Relaxed structures from a DFT study of an As vacancy near the interface of Al2O3 on cation-terminated In0.5Ga0.5As(001)

They can include metastable forms and reference structures, such as a clean host or a free molecule. Learned potentials proposed many of the starting structures, and made any amorphous part.

A periodic cell (Al58As47Ga28H2In28O98, charge -2, net moment 1 μB), relaxed in r2SCAN:
261
Lattice="11.849 0 0 0 11.7451 0 0.4268 0.5867 31.418" pbc="T T T"
Ga 9.079 3.196 0.061
In 6.552 5.729 0.076
In 0.469 0.11 0.178
O 7.91 10.647 0.163
Ga 2.708 3.345 0.274
In 11.395 6.694 0.32
In 6.155 0.098 0.514
Ga 2.943 9.191 0.921
Ga 8.971 9.329 0.948
As 4.388 4.799 1.527
As 7.648 1.938 1.614
As 10.257 4.754 1.656
As 1.748 1.693 1.86
As 1.528 7.52 1.879
As 7.499 7.58 1.886
As 10.473 10.874 2.029
As 4.484 10.617 2.069
In 0.112 3.294 3.097
In 5.866 3.265 3.115
Ga 3.115 6.111 3.216
Ga 8.898 0.56 3.339
Ga 8.887 6.109 3.275
Ga 3.112 0.387 3.443
In 0.065 9.179 3.388
In 6.107 9.12 3.608
As 1.761 4.619 4.65
As 10.418 1.937 4.701
As 7.554 4.606 4.694
As 10.249 7.635 4.729
As 4.717 1.605 4.813
As 4.339 7.593 4.758
As 1.758 10.551 4.81
In 7.192 11.376 5.244
In 11.924 0.312 6.126
Ga 3.171 3.096 6.104
In 0.116 6.129 6.106
Ga 8.957 3.188 6.206
In 5.996 6.111 6.154
Ga 8.805 9.094 6.225
Ga 3.129 9.12 6.301
As 7.595 1.483 7.408
As 4.661 10.694 7.409
As 1.74 1.707 7.611
As 4.43 4.608 7.621
As 10.365 4.667 7.619
As 1.707 7.571 7.634
As 10.361 10.515 7.601
As 7.574 7.543 7.701
In 6.054 3.021 8.931
Ga 3.162 0.167 8.962
Ga 8.998 0.249 9.025
In 5.943 9.118 9.029
In 11.971 3.168 9.06
Ga 3.074 6.088 9.068
Ga 8.994 6.086 9.091
In 11.94 9.029 9.073
As 4.431 1.681 10.513
As 10.373 1.684 10.543
As 7.617 4.558 10.481
As 4.442 7.55 10.54
As 1.718 10.516 10.497
As 7.638 10.499 10.523
As 1.69 4.664 10.551
As 10.35 7.555 10.569
Ga 3.072 3.182 11.945
Ga 3.024 9.003 11.935
In 6.079 0.264 11.971
Ga 9.011 3.176 11.974
In 6.072 6.073 11.982
Ga 8.965 9.02 11.99
In 11.975 11.954 12.008
In 11.959 6.113 12.06
As 4.418 10.476 13.332
As 1.684 1.781 13.449
As 7.649 1.77 13.474
As 4.435 4.625 13.457
As 10.37 4.608 13.525
As 7.661 7.531 13.53
As 1.685 7.618 13.54
As 10.335 10.459 13.467
Ga 3.096 11.985 14.72
Ga 3.075 6.092 14.904
In 6.005 9.092 14.852
Ga 9.01 12.001 14.862
In 5.99 3.166 14.974
Ga 9.028 6.038 15.032
In 11.82 8.972 15.037
In 11.954 3.18 15.063
As 1.621 10.686 16.196
As 4.504 1.46 16.322
As 7.469 10.733 16.28
As 4.508 7.543 16.37
As 10.379 1.56 16.479
As 7.653 4.522 16.516
As 1.78 4.688 16.466
As 10.386 7.421 16.665
Ga 2.911 9.042 17.397
Ga 8.768 9.1 17.484
Ga 3.081 2.904 17.618
In 6.43 6.432 17.78
In 0.44 0.483 18
Ga 8.89 2.808 17.979
O 1.542 7.99 18.155
In 6.095 0.387 18.252
In 0.498 6.177 18.271
O 7.396 8.149 18.392
O 1.635 2.122 18.59
O 7.859 1.492 18.918
O 4.343 3.336 18.944
H 9.664 3.676 19.009
O 2.831 10.018 19.085
O 8.764 10.165 19.111
O 3.384 6.029 19.513
O 4.352 0.705 19.604
Al 1.372 8.982 19.582
Al 7.239 9.297 19.747
O 5.741 10.245 19.671
O 0.741 4.632 19.76
Al 4.594 4.845 19.782
O 6.086 5.836 19.79
O 11.526 9.349 19.835
O 11.68 11.774 19.943
Al 1.174 2.964 20.069
Al 10.21 10.649 20.114
Al 4.058 10.791 20.138
O 11.813 6.975 20.475
Al 4.399 2.254 20.572
Al 8.035 1.488 20.736
O 11.495 2.512 20.835
O 6.299 2.222 20.892
Al 3.121 6.824 20.996
O 2.287 8.331 20.953
O 9.6 0.502 21.102
O 2.621 2.942 21.092
Al 0.483 5.526 21.242
O 7.223 8.219 21.192
Al 11.034 8.354 21.338
O 4.776 4.038 21.376
Al 6.221 6.725 21.354
O 9.617 9.551 21.404
O 8.596 3.108 21.498
Al 11.459 0.844 21.612
O 3.214 10.635 21.799
Al 6.733 3.704 21.905
O 7.372 11.943 21.916
Al 10.323 3.295 21.955
O 2.147 5.672 21.991
O 4.575 6.947 21.983
O 4.332 1.213 22.177
O 10.985 4.924 22.233
O 1.273 0.939 22.392
Al 3.095 4.092 22.442
O 6.954 5.454 22.357
O 9.922 7.405 22.474
Al 8.521 8.567 22.493
O 0.362 9.063 22.53
Al 2.179 9.265 22.47
Al 6.013 1.1 22.613
Al 9.012 11.508 22.799
Al 2.899 12.124 22.827
O 10.896 11.451 23.007
O 11.033 2.354 23.28
O 6.552 2.708 23.352
Al 10.304 6.042 23.494
O 1.629 3.761 23.615
O 2.903 8.12 23.637
O 4.182 4.77 23.702
O 8.578 9.979 23.661
Al 1.056 2.074 23.799
Al 3.821 6.576 23.811
O 7.628 7.704 23.831
Al 11.829 10.242 23.82
O 8.876 1.172 23.948
Al 7.294 6.005 24.046
O 1.814 10.351 24.07
O 8.971 5.191 24.242
O 6.207 0.471 24.376
O 2.822 1.305 24.365
O 11.769 6.373 24.453
Al 7.369 1.787 24.591
Al 1.2 5.118 24.74
O 5.296 6.838 24.733
Al 10.328 1.709 24.932
Al 2.419 8.996 25.104
Al 8.191 8.963 25.096
O 12.11 1.454 25.243
O 2.642 5.964 25.249
O 11.039 9.584 25.244
Al 5.051 4.677 25.259
O 6.811 4.81 25.251
O 6.369 9.567 25.384
O 9.491 7.592 25.562
Al 8.552 4.169 25.731
Al 11.416 7.79 25.722
O 10.263 3.39 25.816
Al 3.717 1.482 25.898
Al 5.41 8.184 25.898
Al 6.106 11.249 25.87
O 7.863 2.541 26.04
O 4.641 3.052 25.974
O 1.257 8.339 26.222
O 3.741 8.77 26.226
O 9.762 0.529 26.298
O 1.054 4.317 26.322
O 4.593 11.819 26.534
O 8.598 9.734 26.686
Al 10.296 10.536 26.711
Al 0.765 1.064 26.854
O 4.53 5.392 26.909
Al 2.629 5.128 27.04
O 2.416 1.508 27.133
Al 11.443 3.686 27.129
O 11.149 6.595 27.078
Al 9.383 6.696 27.079
O 6.571 7.505 27.091
O 12.118 11.192 27.085
O 6.973 12.077 27.219
O 8.708 5.098 27.255
Al 8.47 1.332 27.405
Al 2.614 8.119 27.621
Al 4.861 3.686 27.757
O 11.566 2.076 27.884
O 1.92 6.479 27.992
Al 7.619 8.892 28.04
O 3.112 3.829 28.219
Al 5.595 6.375 28.155
O 10.818 9.486 28.221
O 4.168 7.586 28.434
O 6.022 9.754 28.415
Al 5.443 12.105 28.388
O 4.925 2.1 28.464
O 8.671 2.731 28.522
O 6.239 4.666 28.496
Al 12.111 6.241 28.491
O 8.859 7.523 28.476
Al 12.234 10.412 28.635
Al 7.982 4.295 28.736
O 11.775 4.52 28.713
O 1.978 9.538 28.714
Al 3.096 1.961 28.785
O 9.281 12.13 28.865
O 3.725 11.909 29.157
Al 10.685 1.363 29.291
Al 5.197 8.608 29.448
Al 9.972 8.531 29.488
O 8.424 9.576 29.502
O 11.434 7.247 29.702
O 6.207 7.176 29.756
Al 3.028 10.498 29.812
Al 8.115 11.232 29.836
O 11.811 11.742 29.77
O 1.717 2.126 29.917
O 6.537 12.048 29.861
Al 0.667 3.549 30.056
O 8.358 4.862 30.404
O 10.911 2.692 30.561
O 4.187 9.403 30.613
H 4.13 3.261 30.684
O 1.529 4.662 31.08
O 10.414 8.875 31.208
O 2.158 10.798 31.301

A periodic cell (Al58As47Ga28H2In28O98, charge -1), relaxed in r2SCAN:
261
Lattice="11.849 0 0 0 11.7451 0 0.4268 0.5867 31.418" pbc="T T T"
Ga 9.081 3.182 0.041
In 6.566 5.747 0.063
In 0.472 0.112 0.167
O 7.905 10.637 0.167
Ga 2.709 3.337 0.252
In 11.399 6.691 0.311
In 6.139 0.067 0.518
Ga 2.99 9.191 0.936
Ga 8.96 9.316 0.949
As 4.381 4.826 1.49
As 7.641 1.922 1.594
As 10.268 4.732 1.635
As 1.755 1.678 1.848
As 1.533 7.527 1.864
As 7.49 7.583 1.916
As 4.567 10.543 2.146
As 10.427 10.883 2.057
In 5.885 3.31 3.038
In 0.111 3.271 3.08
Ga 3.123 6.126 3.194
Ga 8.873 6.061 3.228
Ga 3.108 0.333 3.388
Ga 8.844 0.574 3.381
In 0.087 9.206 3.352
In 6.27 9.152 3.81
As 1.784 4.594 4.618
As 4.632 1.699 4.716
As 10.404 1.942 4.703
As 7.554 4.591 4.686
As 10.349 7.53 4.651
As 4.353 7.605 4.729
As 1.769 10.543 4.809
In 6.81 11.806 5.25
In 11.926 0.311 6.087
Ga 3.136 3.116 6.137
In 0.183 6.075 6.114
In 5.956 6.076 6.112
Ga 8.977 3.216 6.216
Ga 9.089 8.732 6.342
Ga 3.14 9.098 6.282
As 4.659 10.696 7.387
As 7.6 1.554 7.452
As 10.308 10.509 7.531
As 1.718 1.695 7.609
As 4.414 4.612 7.636
As 10.379 4.68 7.629
As 1.707 7.583 7.634
As 7.529 7.492 7.702
Ga 3.164 0.179 8.956
Ga 8.956 0.224 9.032
In 6.035 3.051 8.974
In 5.944 9.145 9.028
In 11.964 3.163 9.075
Ga 3.06 6.101 9.079
Ga 9.002 6.074 9.116
In 11.912 9.031 9.056
As 4.419 1.682 10.521
As 10.357 1.665 10.526
As 7.61 4.571 10.5
As 4.445 7.561 10.528
As 1.702 10.524 10.468
As 7.625 10.495 10.538
As 1.682 4.667 10.552
As 10.344 7.562 10.572
Ga 3.009 9.007 11.922
In 6.064 0.268 11.989
Ga 3.06 3.187 11.956
Ga 9.005 3.167 11.978
In 6.063 6.09 12.001
Ga 8.963 9.018 12.009
In 11.971 11.956 12.01
In 11.954 6.114 12.069
As 4.399 10.475 13.327
As 1.672 1.785 13.449
As 7.64 1.772 13.476
As 4.428 4.629 13.457
As 10.362 4.605 13.521
As 7.654 7.541 13.539
As 1.68 7.624 13.534
As 10.334 10.462 13.467
Ga 3.086 11.99 14.724
Ga 3.068 6.097 14.908
In 5.991 9.101 14.86
Ga 9.006 12.004 14.867
In 5.983 3.172 14.984
Ga 9.023 6.039 15.039
In 11.818 8.975 15.045
In 11.945 3.186 15.073
As 1.617 10.689 16.197
As 4.499 1.459 16.322
As 7.461 10.739 16.279
As 4.502 7.544 16.371
As 10.374 1.559 16.479
As 7.649 4.525 16.518
As 1.774 4.693 16.467
As 10.384 7.421 16.664
Ga 2.908 9.045 17.402
Ga 8.763 9.103 17.483
Ga 3.077 2.905 17.622
In 6.426 6.434 17.786
In 0.438 0.483 18.005
Ga 8.885 2.805 17.985
O 1.535 7.998 18.152
In 6.089 0.387 18.265
In 0.503 6.181 18.287
O 7.389 8.155 18.388
O 1.628 2.125 18.587
O 7.855 1.49 18.919
O 4.339 3.338 18.941
H 9.662 3.679 19.007
O 2.83 10.02 19.084
O 8.762 10.166 19.105
O 3.376 6.03 19.512
O 4.347 0.708 19.602
Al 1.369 8.985 19.585
Al 7.238 9.299 19.749
O 5.742 10.254 19.667
O 0.737 4.63 19.762
Al 4.586 4.846 19.784
O 6.078 5.838 19.789
O 11.522 9.35 19.834
O 11.676 11.776 19.942
Al 1.17 2.963 20.073
Al 10.206 10.649 20.115
Al 4.055 10.793 20.142
O 11.811 6.973 20.47
Al 4.396 2.255 20.576
Al 8.031 1.487 20.741
O 11.49 2.511 20.837
O 6.296 2.222 20.891
Al 3.116 6.823 20.997
O 2.284 8.331 20.953
O 9.595 0.5 21.103
O 2.618 2.941 21.092
Al 0.479 5.525 21.245
O 7.217 8.22 21.191
Al 11.03 8.352 21.337
O 4.771 4.038 21.376
Al 6.217 6.725 21.356
O 9.61 9.547 21.399
O 8.593 3.107 21.499
Al 11.454 0.844 21.616
O 3.211 10.634 21.799
Al 6.732 3.703 21.907
O 7.368 11.943 21.921
Al 10.319 3.296 21.958
O 2.143 5.671 21.991
O 4.571 6.945 21.984
O 4.33 1.211 22.177
O 10.982 4.924 22.236
O 1.27 0.938 22.394
Al 3.091 4.091 22.444
O 6.951 5.453 22.357
O 9.92 7.404 22.473
Al 8.517 8.565 22.493
O 0.358 9.062 22.529
Al 2.176 9.263 22.473
Al 6.009 1.098 22.619
Al 9.008 11.509 22.803
Al 2.895 12.122 22.828
O 10.891 11.45 23.008
O 11.03 2.352 23.282
O 6.548 2.707 23.354
Al 10.302 6.043 23.496
O 1.626 3.76 23.617
O 2.899 8.117 23.641
O 4.179 4.769 23.704
O 8.577 9.978 23.661
Al 1.053 2.074 23.8
Al 3.819 6.575 23.812
O 7.625 7.703 23.832
Al 11.826 10.24 23.82
O 8.872 1.171 23.955
Al 7.293 6.003 24.046
O 1.811 10.348 24.072
O 8.969 5.19 24.244
O 6.202 0.473 24.384
O 2.821 1.303 24.367
O 11.768 6.375 24.456
Al 7.365 1.79 24.597
Al 1.197 5.117 24.743
O 5.293 6.836 24.736
Al 10.326 1.708 24.933
Al 2.417 8.995 25.109
Al 8.19 8.962 25.096
O 12.108 1.454 25.246
O 11.039 9.585 25.248
Al 5.049 4.678 25.261
O 6.809 4.809 25.253
O 2.64 5.962 25.255
O 6.369 9.567 25.388
O 9.489 7.593 25.562
Al 8.55 4.169 25.731
Al 11.415 7.79 25.722
O 10.259 3.387 25.821
Al 3.718 1.481 25.898
Al 5.409 8.184 25.896
Al 6.107 11.249 25.876
O 7.858 2.542 26.049
O 4.638 3.053 25.98
O 1.255 8.342 26.232
O 3.739 8.768 26.232
O 9.762 0.53 26.306
O 1.05 4.317 26.327
O 4.595 11.821 26.545
O 8.598 9.733 26.689
Al 10.295 10.536 26.712
Al 0.766 1.063 26.853
O 4.529 5.392 26.915
Al 2.627 5.127 27.041
O 2.417 1.506 27.135
Al 11.441 3.684 27.13
O 11.146 6.595 27.079
Al 9.38 6.695 27.077
O 6.567 7.506 27.095
O 12.118 11.193 27.092
O 6.974 12.076 27.229
O 8.705 5.097 27.257
Al 8.469 1.334 27.408
Al 2.614 8.119 27.627
Al 4.859 3.686 27.76
O 11.572 2.075 27.892
O 1.92 6.478 27.998
Al 7.619 8.89 28.039
O 3.109 3.828 28.227
Al 5.592 6.376 28.155
O 10.817 9.487 28.227
O 4.166 7.587 28.447
O 6.025 9.759 28.418
Al 5.438 12.105 28.387
O 4.924 2.101 28.472
O 8.677 2.731 28.535
O 6.237 4.668 28.505
Al 12.109 6.241 28.487
O 8.858 7.52 28.478
Al 12.235 10.408 28.637
Al 7.979 4.296 28.734
O 11.77 4.52 28.716
O 1.978 9.537 28.736
Al 3.096 1.957 28.782
O 9.278 12.127 28.873
O 3.722 11.908 29.164
Al 10.682 1.358 29.289
Al 5.2 8.613 29.448
Al 9.97 8.529 29.488
O 8.422 9.57 29.509
O 11.433 7.245 29.702
O 6.214 7.183 29.756
Al 3.03 10.5 29.829
Al 8.109 11.227 29.836
O 11.811 11.735 29.783
O 1.722 2.123 29.926
O 6.529 12.043 29.87
Al 0.668 3.545 30.047
O 8.356 4.865 30.409
O 10.914 2.684 30.565
O 4.202 9.41 30.625
H 4.148 3.252 30.685
O 1.525 4.651 31.087
O 10.41 8.867 31.216
O 2.193 10.814 31.34

A periodic cell (Al58As47Ga28H2In28O98, charge -1), relaxed in r2SCAN:
261
Lattice="11.849 0 0 0 11.7451 0 0.4268 0.5867 31.418" pbc="T T T"
In 0.484 0.122 0.046
In 5.264 0.77 0.006
In 11.438 6.587 0.305
O 8.086 10.688 0.275
Ga 2.448 3.537 0.743
Ga 3.008 9.251 0.943
Ga 8.989 9.118 1.012
As 7.305 2.095 1.182
As 4.298 4.982 1.494
Ga 8.581 0.166 1.627
As 10.215 4.755 1.718
As 1.499 1.658 1.944
As 1.498 7.599 1.876
As 10.608 10.729 1.914
As 7.254 7.757 2.031
As 4.56 10.795 1.959
In 5.778 3.405 3.059
Ga 2.987 6.147 3.246
Ga 8.697 6.157 3.193
In 11.689 3.188 3.322
Ga 3.032 0.355 3.353
In 0.112 9.16 3.513
In 6.266 9.571 3.75
As 10.012 1.647 4.577
As 4.352 7.782 4.634
As 4.458 1.805 4.728
As 1.601 4.642 4.69
As 7.483 4.626 4.685
As 10.225 7.577 4.697
As 1.716 10.637 4.881
In 6.135 11.72 5.835
In 11.786 0.434 6.047
In 5.873 6.181 6.043
Ga 8.926 3.143 6.129
Ga 2.998 3.215 6.165
In 11.876 6.104 6.185
Ga 3.032 9.067 6.266
Ga 9.127 8.792 6.476
As 7.508 1.61 7.518
As 1.613 1.746 7.623
As 4.358 4.698 7.613
As 10.232 4.652 7.635
As 4.416 10.61 7.614
As 10.302 10.587 7.61
As 7.466 7.536 7.695
As 1.611 7.598 7.663
In 5.955 3.137 8.989
Ga 2.999 0.272 9.056
Ga 8.877 0.259 9.072
In 11.871 3.209 9.091
Ga 2.994 6.128 9.089
Ga 8.911 6.091 9.126
In 5.919 9.122 9.124
In 11.867 9.075 9.111
As 4.357 1.743 10.541
As 7.533 4.616 10.542
As 10.284 1.704 10.555
As 1.616 4.696 10.564
As 4.368 7.569 10.573
As 10.279 7.577 10.579
As 7.574 10.527 10.586
As 1.622 10.559 10.551
In 6.001 0.314 12.005
Ga 2.993 3.225 11.978
Ga 8.945 3.205 12
In 5.999 6.121 12.049
Ga 2.961 9.037 11.965
Ga 8.919 9.033 12.033
In 11.882 0.254 12.057
In 11.898 6.145 12.081
As 4.361 10.506 13.348
As 1.621 1.812 13.471
As 7.595 1.799 13.494
As 4.373 4.646 13.485
As 10.321 4.629 13.538
As 10.279 10.478 13.502
As 1.632 7.642 13.554
As 7.613 7.564 13.567
Ga 3.044 12.018 14.737
Ga 8.966 0.29 14.888
Ga 3.027 6.12 14.926
In 5.963 9.138 14.874
In 5.942 3.194 15
In 11.912 3.217 15.092
Ga 8.99 6.057 15.056
In 11.783 8.995 15.065
As 1.591 10.701 16.208
As 4.485 1.46 16.325
As 7.447 10.751 16.303
As 4.485 7.563 16.369
As 10.358 1.579 16.492
As 7.62 4.537 16.526
As 1.756 4.706 16.486
As 10.366 7.427 16.678
Ga 2.899 9.06 17.398
Ga 8.761 9.112 17.493
Ga 3.078 2.913 17.619
In 6.409 6.457 17.784
In 0.426 0.494 18.015
Ga 8.877 2.828 17.991
O 1.538 8.001 18.154
In 6.097 0.394 18.268
In 0.492 6.192 18.3
O 7.383 8.166 18.392
O 1.639 2.122 18.584
O 7.873 1.489 18.919
O 4.355 3.334 18.934
H 9.645 3.715 19.008
O 2.839 10.023 19.085
O 8.777 10.163 19.121
O 3.409 6.029 19.509
O 4.361 0.702 19.594
Al 1.387 8.983 19.591
O 5.753 10.25 19.68
O 0.771 4.627 19.761
Al 4.614 4.839 19.778
O 6.103 5.834 19.784
Al 7.249 9.302 19.761
O 11.537 9.339 19.839
O 11.699 11.763 19.953
Al 1.192 2.958 20.069
Al 10.229 10.643 20.125
Al 4.071 10.787 20.14
O 11.837 6.964 20.472
Al 4.414 2.249 20.567
Al 8.062 1.472 20.738
O 11.509 2.502 20.816
O 6.321 2.204 20.889
Al 3.151 6.817 20.997
O 2.311 8.321 20.951
O 9.623 0.491 21.112
O 2.642 2.933 21.087
Al 0.519 5.516 21.245
O 7.246 8.212 21.195
Al 11.055 8.345 21.34
O 4.8 4.025 21.365
Al 6.247 6.716 21.351
O 9.636 9.545 21.415
O 8.619 3.095 21.492
Al 11.474 0.845 21.631
O 3.241 10.618 21.799
Al 10.347 3.286 21.943
Al 6.762 3.689 21.898
O 7.396 11.923 21.912
O 2.181 5.661 21.992
O 4.604 6.934 21.986
O 4.354 1.202 22.162
O 11.024 4.907 22.228
O 6.982 5.438 22.34
O 1.302 0.922 22.383
Al 3.125 4.078 22.437
O 9.953 7.392 22.471
Al 8.546 8.551 22.497
O 0.388 9.048 22.528
Al 2.206 9.247 22.474
Al 6.037 1.093 22.594
Al 9.031 11.484 22.805
Al 2.927 12.107 22.814
O 10.915 11.433 23.024
O 11.062 2.309 23.246
O 6.583 2.694 23.346
Al 10.35 6.028 23.484
O 1.661 3.743 23.612
O 2.929 8.094 23.638
O 4.218 4.745 23.696
O 8.599 9.958 23.673
Al 1.097 2.054 23.79
Al 3.858 6.554 23.81
O 7.656 7.677 23.826
Al 11.858 10.222 23.824
O 8.89 1.147 23.964
Al 7.338 5.977 24.025
O 1.843 10.329 24.071
O 9.013 5.159 24.195
O 6.213 0.461 24.351
O 2.857 1.287 24.352
O 11.817 6.345 24.451
Al 7.379 1.773 24.599
Al 1.255 5.096 24.75
O 5.328 6.798 24.744
Al 10.371 1.666 24.907
Al 8.216 8.929 25.103
Al 2.452 8.977 25.105
O 12.15 1.418 25.224
O 6.862 4.775 25.223
O 11.072 9.548 25.244
Al 5.099 4.662 25.251
O 2.703 5.931 25.265
O 6.394 9.532 25.362
O 9.528 7.564 25.543
Al 8.614 4.134 25.669
Al 11.46 7.759 25.708
O 10.319 3.353 25.765
Al 6.122 11.211 25.812
Al 3.759 1.453 25.876
Al 5.439 8.154 25.9
O 4.698 3.017 25.964
O 7.897 2.518 26.056
O 1.295 8.306 26.219
O 3.774 8.753 26.222
O 1.117 4.285 26.325
O 9.815 12.227 26.299
O 4.615 11.768 26.508
O 8.626 9.703 26.697
Al 10.332 10.488 26.709
Al 0.805 1.027 26.837
O 4.614 5.345 26.929
O 2.461 1.477 27.117
Al 11.487 3.661 27.099
Al 2.702 5.089 27.057
O 11.185 6.587 27.076
Al 9.419 6.691 27.068
O 6.624 7.498 27.078
O 12.164 11.149 27.054
O 8.798 5.068 27.176
O 6.997 12.029 27.158
Al 8.509 1.234 27.365
Al 2.652 8.088 27.616
Al 4.964 3.625 27.744
O 11.636 2.063 27.861
O 1.972 6.439 27.989
Al 7.634 8.898 28.066
O 3.213 3.786 28.243
Al 5.689 6.336 28.152
O 10.823 9.496 28.26
Al 5.472 11.967 28.321
O 8.972 2.651 28.44
O 4.21 7.557 28.416
O 6.006 9.77 28.408
O 4.997 2.025 28.456
O 6.387 4.576 28.456
Al 12.158 6.22 28.474
O 8.888 7.529 28.462
Al 8.162 4.204 28.623
Al 0.403 10.422 28.629
Al 3.157 1.918 28.75
O 11.839 4.494 28.694
O 1.991 9.515 28.711
O 9.225 12.069 28.899
O 3.763 11.861 29.148
Al 10.569 1.457 29.198
Al 9.981 8.503 29.5
Al 5.222 8.569 29.452
O 8.393 9.562 29.588
O 6.272 7.162 29.706
O 11.514 7.243 29.687
O 11.793 11.798 29.696
Al 3.055 10.447 29.804
O 1.835 2.144 29.94
O 6.509 12.005 29.855
Al 0.728 3.527 30.028
Al 8.095 11.233 29.969
O 8.732 4.84 30.146
O 10.98 2.67 30.565
O 4.205 9.363 30.625
O 1.484 4.691 31.103
H 4.411 2.592 31.22
O 10.343 8.67 31.245
O 2.204 10.822 31.286
Ga 9.627 3.856 31.409
In 7.318 6.301 31.374
